Relaxed structures: Cmce Ga(111) on F-43m ZnTe(110)

2 cells of Ga(111) on 2 of ZnTe(110), with [1-10] along [1-10]; the film is strained by +3.1% and −2.1% in the plane and −0.1% along its normal. The learned potential PET-MAD placed the film on the substrate, for up to three pairs of terminations. DFT then relaxed up to 6 Å on each side of the interface, with the rest of the substrate held and the rest of the film rigid, and the same atoms of each slab alone.

The interface (Ga32Te18Zn18), relaxed in r2SCAN+rVV10:
68
Lattice="4.303 0 0 0 12.1707 0 0 0 43.2" pbc="T T F"
Te 2.148 4.4 7.011
Te 2.148 10.485 7.011
Zn 4.298 5.62 7.74
Zn 4.298 11.705 7.74
Zn 2.15 3.059 9.272
Zn 2.15 9.144 9.272
Te 4.3 1.528 9.377
Te 4.3 7.613 9.377
Te 2.152 4.547 11.48
Zn 0.001 6.075 11.524
Te 2.152 10.633 11.48
Zn 0.001 12.16 11.524
Te 0 1.521 13.647
Zn 2.151 3.043 13.647
Te 0 7.607 13.647
Zn 2.151 9.128 13.647
Zn 0 0 15.798
Te 2.151 4.564 15.798
Zn 0 6.085 15.798
Te 2.151 10.649 15.798
Te 0 1.521 17.95
Zn 2.151 3.043 17.95
Te 0 7.607 17.95
Zn 2.151 9.128 17.95
Te 2.159 10.711 20.046
Te 2.148 4.538 20.097
Zn 4.297 6.058 20.088
Zn 0.01 0.051 20.155
Zn 2.136 9.144 22.123
Zn 2.194 2.979 22.222
Te 4.285 7.654 22.181
Te 0.041 1.48 22.398
Te 2.242 4.716 24.201
Te 2.051 10.613 24.286
Zn 0.144 6.317 24.436
Zn 4.097 0.078 24.715
Ga 3.076 9.387 26.52
Ga 1.661 3.621 26.551
Ga 2.764 1.269 26.69
Ga 0.404 7.308 26.699
Ga 0.652 0.067 27.319
Ga 2.648 6.093 27.526
Ga 3.836 3.613 27.817
Ga 1.039 9.725 27.82
Ga 3.442 1.258 29.254
Ga 1.038 7.323 29.276
Ga 2.334 4.878 29.905
Ga 0.012 11.018 29.922
Ga 2.286 9.582 30.176
Ga 0.315 3.499 30.287
Ga 1.411 1.095 30.715
Ga 3.39 7.202 30.766
Ga 3.294 4.948 32.295
Ga 1.142 11.033 32.295
Ga 4.299 2.424 32.708
Ga 2.147 8.509 32.708
Ga 2.309 1.086 33.399
Ga 0.157 7.172 33.399
Ga 1.229 4.764 33.626
Ga 3.381 10.849 33.626
Ga 0.974 2.591 35.129
Ga 3.126 8.676 35.129
Ga 0.237 5.812 35.958
Ga 2.388 11.897 35.958
Ga 2.412 4.569 36.126
Ga 0.261 10.654 36.126
Ga 3.177 2.055 36.246
Ga 1.025 8.14 36.246

The strained slab of Cmce Ga(111) alone (Ga32), relaxed in r2SCAN+rVV10:
32
Lattice="4.303 0 0 0 12.1707 0 0 0 23.04" pbc="T T F"
Ga 1.436 3.912 6.691
Ga 3.589 9.998 6.694
Ga 2.285 1.45 6.956
Ga 0.133 7.534 6.958
Ga 0.202 0.124 7.09
Ga 2.353 6.208 7.092
Ga 3.639 3.593 7.887
Ga 1.488 9.676 7.887
Ga 3.456 1.309 9.364
Ga 1.306 7.393 9.365
Ga 2.342 4.975 9.773
Ga 0.192 11.061 9.771
Ga 0.354 3.595 10.317
Ga 2.506 9.68 10.317
Ga 1.437 1.129 10.793
Ga 3.588 7.214 10.794
Ga 3.333 4.925 12.285
Ga 1.182 11.01 12.285
Ga 0.035 2.401 12.698
Ga 2.187 8.486 12.698
Ga 2.348 1.063 13.389
Ga 0.197 7.149 13.389
Ga 1.269 4.741 13.616
Ga 3.42 10.826 13.616
Ga 1.014 2.567 15.119
Ga 3.165 8.653 15.119
Ga 0.276 5.789 15.948
Ga 2.428 11.874 15.948
Ga 2.452 4.546 16.116
Ga 0.3 10.631 16.116
Ga 3.216 2.032 16.236
Ga 1.065 8.117 16.236
